Relaxed surfaces of Mn3Ge (Pm-3m)

Miller indices refer to the conventional cell with roughly a = 3.7 Å. A slab's termination, or an adsorbate's site, needn't be the most stable one. Unless it was free, the lattice is the bulk crystal's, which may come from another functional.

A (111) slab with H added as an adsorbate (Ge16HMn48, net moment 0.5 μB), relaxed in r2SCAN with the first 32 atoms held:
65
Lattice="5.4251 9.2635 0 -5.4251 9.2635 0 0 0 20.9571" pbc="T T F"
Mn 0 4.527 5.792
Mn -2.713 9.159 5.792
Mn 2.713 9.159 5.792
Mn 0 13.791 5.792
Mn -1.375 6.804 5.883
Mn 1.375 6.804 5.883
Ge 0 9.077 5.884
Mn -4.088 11.435 5.883
Mn -1.337 11.435 5.883
Mn 1.337 11.435 5.883
Mn 4.088 11.435 5.883
Ge -2.713 13.709 5.884
Ge 2.713 13.709 5.884
Mn -1.375 16.067 5.883
Mn 1.375 16.067 5.883
Ge 0 18.34 5.884
Mn 0 1.509 8.089
Mn -1.356 3.772 8.127
Mn 1.356 3.772 8.127
Mn -2.713 6.141 8.089
Mn 2.713 6.141 8.089
Mn -4.069 8.404 8.127
Mn -1.356 8.404 8.127
Mn 1.356 8.404 8.127
Mn 4.069 8.404 8.127
Mn 0 10.772 8.089
Mn -1.356 13.036 8.127
Mn 1.356 13.036 8.127
Ge 0 6.029 8.17
Ge -2.713 10.66 8.17
Ge 2.713 10.66 8.17
Ge 0 15.292 8.17
Ge 0 3.038 10.339
Mn -1.357 5.394 10.346
Mn 1.358 5.394 10.346
Ge -2.714 7.668 10.346
Ge 2.714 7.668 10.346
Mn 0 7.768 10.286
Mn -4.074 10.026 10.347
Mn -1.351 10.024 10.349
Mn 1.351 10.024 10.349
Mn 4.074 10.026 10.347
Ge 0 12.296 10.347
Mn -2.713 12.383 10.309
Mn 2.713 12.383 10.309
Mn -1.364 14.657 10.336
Mn 1.365 14.657 10.336
Mn 0 17.017 10.291
Mn 0 14.02 12.529
Ge 0 -0.001 12.637
Mn -1.334 2.372 12.568
Mn 1.335 2.372 12.568
Ge -2.72 4.669 12.644
Mn 0 4.716 12.571
Ge 2.721 4.669 12.643
Mn -4.055 7.006 12.584
Mn -1.353 7.009 12.577
Mn 1.353 7.009 12.577
Mn 4.055 7.006 12.584
Mn -2.711 9.389 12.552
Mn 2.712 9.389 12.552
Mn -1.35 11.649 12.606
Mn 1.351 11.649 12.606
Ge 0 9.299 12.666
H 0.001 3.149 13.559

A (111) slab with H added as an adsorbate (Ge16HMn48, net moment 0.3 μB), relaxed in r2SCAN with the first 32 atoms held:
65
Lattice="5.4251 9.2635 0 -5.4251 9.2635 0 0 0 20.9571" pbc="T T F"
Ge 0 -0.001 5.8
Ge -2.713 4.631 5.8
Ge 2.713 4.631 5.8
Ge 0 9.263 5.8
Mn -1.348 2.34 5.859
Mn 1.348 2.34 5.859
Mn 0 4.719 5.933
Mn -4.061 6.972 5.859
Mn -1.364 6.972 5.859
Mn 1.364 6.972 5.859
Mn 4.061 6.972 5.859
Mn -2.713 9.351 5.933
Mn 2.713 9.351 5.933
Mn -1.348 11.603 5.859
Mn 1.348 11.603 5.859
Mn 0 13.982 5.933
Ge 0 2.985 8.089
Mn -1.356 5.361 8.132
Mn 1.356 5.361 8.132
Ge -2.713 7.617 8.089
Ge 2.713 7.617 8.089
Mn -4.069 9.993 8.132
Mn -1.356 9.993 8.132
Mn 1.356 9.993 8.132
Mn 4.069 9.993 8.132
Ge 0 12.249 8.089
Mn -1.356 14.624 8.132
Mn 1.356 14.624 8.132
Mn 0 7.729 8.17
Mn -2.713 12.361 8.17
Mn 2.713 12.361 8.17
Mn 0 16.993 8.17
Ge 0 5.989 10.26
Mn -4.069 8.364 10.338
Mn -1.365 8.357 10.35
Mn 1.365 8.357 10.35
Mn 4.069 8.364 10.338
Ge -2.714 10.627 10.275
Ge 2.714 10.627 10.275
Mn -1.352 12.993 10.333
Mn 1.352 12.993 10.333
Ge 0 15.254 10.276
Mn 0 1.45 10.388
Mn -1.354 3.736 10.35
Mn 1.354 3.736 10.35
Mn -2.72 6.082 10.382
Mn 2.72 6.082 10.382
Mn 0 10.714 10.376
Mn 1.365 6.729 12.55
Ge 0 9.052 12.52
Mn -1.365 6.729 12.55
Mn -4.082 11.377 12.586
Mn -1.336 11.385 12.577
Mn 1.336 11.384 12.577
Mn 4.082 11.377 12.586
Ge -2.688 13.652 12.571
Ge 2.688 13.652 12.571
Mn -1.378 16.015 12.583
Mn 1.378 16.015 12.583
Ge 0 18.288 12.583
Mn 0 4.436 12.67
Mn -2.703 9.096 12.664
Mn 2.703 9.096 12.664
Mn 0 13.745 12.671
H 0.001 6.075 13.591

A (111) slab with H added as an adsorbate (Ge16HMn48, net moment 0.2 μB), relaxed in r2SCAN with the first 32 atoms held:
65
Lattice="5.4251 9.2635 0 -5.4251 9.2635 0 0 0 20.9571" pbc="T T F"
Ge 0 -0.001 5.8
Ge -2.713 4.631 5.8
Ge 2.713 4.631 5.8
Ge 0 9.263 5.8
Mn -1.348 2.34 5.859
Mn 1.348 2.34 5.859
Mn 0 4.719 5.933
Mn -4.061 6.972 5.859
Mn -1.364 6.972 5.859
Mn 1.364 6.972 5.859
Mn 4.061 6.972 5.859
Mn -2.713 9.351 5.933
Mn 2.713 9.351 5.933
Mn -1.348 11.603 5.859
Mn 1.348 11.603 5.859
Mn 0 13.982 5.933
Ge 0 2.985 8.089
Mn -1.356 5.361 8.132
Mn 1.356 5.361 8.132
Ge -2.713 7.617 8.089
Ge 2.713 7.617 8.089
Mn -4.069 9.993 8.132
Mn -1.356 9.993 8.132
Mn 1.356 9.993 8.132
Mn 4.069 9.993 8.132
Ge 0 12.249 8.089
Mn -1.356 14.624 8.132
Mn 1.356 14.624 8.132
Mn 0 7.729 8.17
Mn -2.713 12.361 8.17
Mn 2.713 12.361 8.17
Mn 0 16.993 8.17
Mn -1.35 3.73 10.336
Mn 1.355 3.744 10.341
Ge 0 6.001 10.286
Mn -4.064 8.37 10.341
Mn -1.361 8.37 10.341
Mn 1.357 8.375 10.341
Mn 4.068 8.375 10.341
Ge -2.713 10.632 10.274
Ge 2.713 10.619 10.289
Mn -1.355 13.008 10.341
Mn 1.35 12.994 10.336
Ge 0 15.265 10.286
Mn 0.004 1.454 10.385
Mn -2.713 6.078 10.39
Mn 2.713 6.095 10.38
Mn -0.004 10.718 10.385
Mn 1.349 6.748 12.564
Mn -1.378 6.777 12.591
Ge -0.006 9.049 12.576
Mn -4.086 11.407 12.579
Mn -1.339 11.407 12.579
Mn 1.337 11.391 12.578
Mn 4.088 11.391 12.578
Ge -2.713 13.663 12.573
Ge 2.713 13.665 12.573
Mn -1.349 16.012 12.564
Mn 1.378 16.041 12.591
Ge 0.006 18.312 12.576
Mn -0.007 4.496 12.67
Mn -2.713 9.135 12.666
Mn 2.713 9.126 12.664
Mn 0.007 13.76 12.67
H 2.713 7.502 13.528

A (111) slab with S added as an adsorbate (Ge16Mn48S, net moment 0.6 μB), relaxed in r2SCAN with the first 32 atoms held:
65
Lattice="5.4251 9.2635 0 -5.4251 9.2635 0 0 0 20.9571" pbc="T T F"
Ge 0 -0.001 5.8
Ge -2.713 4.631 5.8
Ge 2.713 4.631 5.8
Ge 0 9.263 5.8
Mn -1.348 2.34 5.859
Mn 1.348 2.34 5.859
Mn 0 4.719 5.933
Mn -4.061 6.972 5.859
Mn -1.364 6.972 5.859
Mn 1.364 6.972 5.859
Mn 4.061 6.972 5.859
Mn -2.713 9.351 5.933
Mn 2.713 9.351 5.933
Mn -1.348 11.603 5.859
Mn 1.348 11.603 5.859
Mn 0 13.982 5.933
Ge 0 2.985 8.089
Mn -1.356 5.361 8.132
Mn 1.356 5.361 8.132
Ge -2.713 7.617 8.089
Ge 2.713 7.617 8.089
Mn -4.069 9.993 8.132
Mn -1.356 9.993 8.132
Mn 1.356 9.993 8.132
Mn 4.069 9.993 8.132
Ge 0 12.249 8.089
Mn -1.356 14.624 8.132
Mn 1.356 14.624 8.132
Mn 0 7.729 8.17
Mn -2.713 12.361 8.17
Mn 2.713 12.361 8.17
Mn 0 16.993 8.17
Mn -1.363 3.746 10.348
Ge 0 6.006 10.271
Mn 1.364 8.364 10.315
Mn 4.061 8.364 10.315
Ge -2.713 10.619 10.298
Ge 2.713 10.63 10.274
Mn 1.363 13.009 10.348
Ge 0 15.269 10.271
Mn -0.005 1.45 10.387
Mn 1.333 3.707 10.354
Mn -2.713 6.092 10.391
Mn 2.713 6.097 10.353
Mn -4.066 8.375 10.358
Mn -1.359 8.375 10.358
Mn 0.005 10.713 10.387
Mn -1.333 12.97 10.354
Ge 0.055 9.019 12.537
Ge -2.713 13.749 12.479
Ge -0.055 18.282 12.537
Mn -1.367 6.754 12.594
Mn 1.377 6.779 12.562
Mn 1.344 11.407 12.583
Mn 4.081 11.407 12.583
Ge 2.713 13.676 12.601
Mn -1.377 16.043 12.562
Mn 1.367 16.017 12.594
Mn -0.004 4.497 12.694
Mn -2.713 9.077 12.746
Mn 2.713 9.125 12.653
Mn -4.109 11.375 12.674
Mn -1.316 11.375 12.674
Mn 0.004 13.76 12.694
S -2.713 10.678 14.387

A (111) slab with S added as an adsorbate (Ge16Mn48S, net moment 1.1 μB), relaxed in r2SCAN with the first 32 atoms held:
65
Lattice="5.4251 9.2635 0 -5.4251 9.2635 0 0 0 20.9571" pbc="T T F"
Ge 0 -0.001 5.8
Ge -2.713 4.631 5.8
Ge 2.713 4.631 5.8
Ge 0 9.263 5.8
Mn -1.348 2.34 5.859
Mn 1.348 2.34 5.859
Mn 0 4.719 5.933
Mn -4.061 6.972 5.859
Mn -1.364 6.972 5.859
Mn 1.364 6.972 5.859
Mn 4.061 6.972 5.859
Mn -2.713 9.351 5.933
Mn 2.713 9.351 5.933
Mn -1.348 11.603 5.859
Mn 1.348 11.603 5.859
Mn 0 13.982 5.933
Ge 0 2.985 8.089
Mn -1.356 5.361 8.132
Mn 1.356 5.361 8.132
Ge -2.713 7.617 8.089
Ge 2.713 7.617 8.089
Mn -4.069 9.993 8.132
Mn -1.356 9.993 8.132
Mn 1.356 9.993 8.132
Mn 4.069 9.993 8.132
Ge 0 12.249 8.089
Mn -1.356 14.624 8.132
Mn 1.356 14.624 8.132
Mn 0 7.729 8.17
Mn -2.713 12.361 8.17
Mn 2.713 12.361 8.17
Mn 0 16.993 8.17
Mn -1.35 3.723 10.337
Mn 1.352 3.724 10.329
Ge 0.013 5.988 10.302
Mn -4.058 8.354 10.31
Mn -1.367 8.354 10.31
Ge -2.713 10.614 10.262
Ge 2.713 10.614 10.297
Mn -1.352 12.987 10.329
Mn 1.35 12.986 10.337
Ge -0.013 15.251 10.302
Mn 0.009 1.45 10.375
Mn -2.713 6.064 10.382
Mn 2.713 6.082 10.401
Mn 1.361 8.363 10.357
Mn 4.064 8.363 10.357
Mn -0.009 10.714 10.375
Ge -0.05 9.033 12.504
Ge -2.713 13.611 12.53
Ge 0.05 18.297 12.504
Mn 1.328 6.725 12.613
Mn -1.391 6.762 12.552
Mn -2.713 9.124 12.637
Mn -4.087 11.392 12.57
Mn -1.338 11.392 12.57
Mn 1.331 11.372 12.57
Mn 4.094 11.372 12.57
Ge 2.713 13.64 12.57
Mn -1.328 15.988 12.613
Mn 1.391 16.025 12.552
Mn -0.009 4.477 12.659
Mn 2.713 9.148 12.672
Mn 0.009 13.74 12.659
S 2.713 7.516 14.289
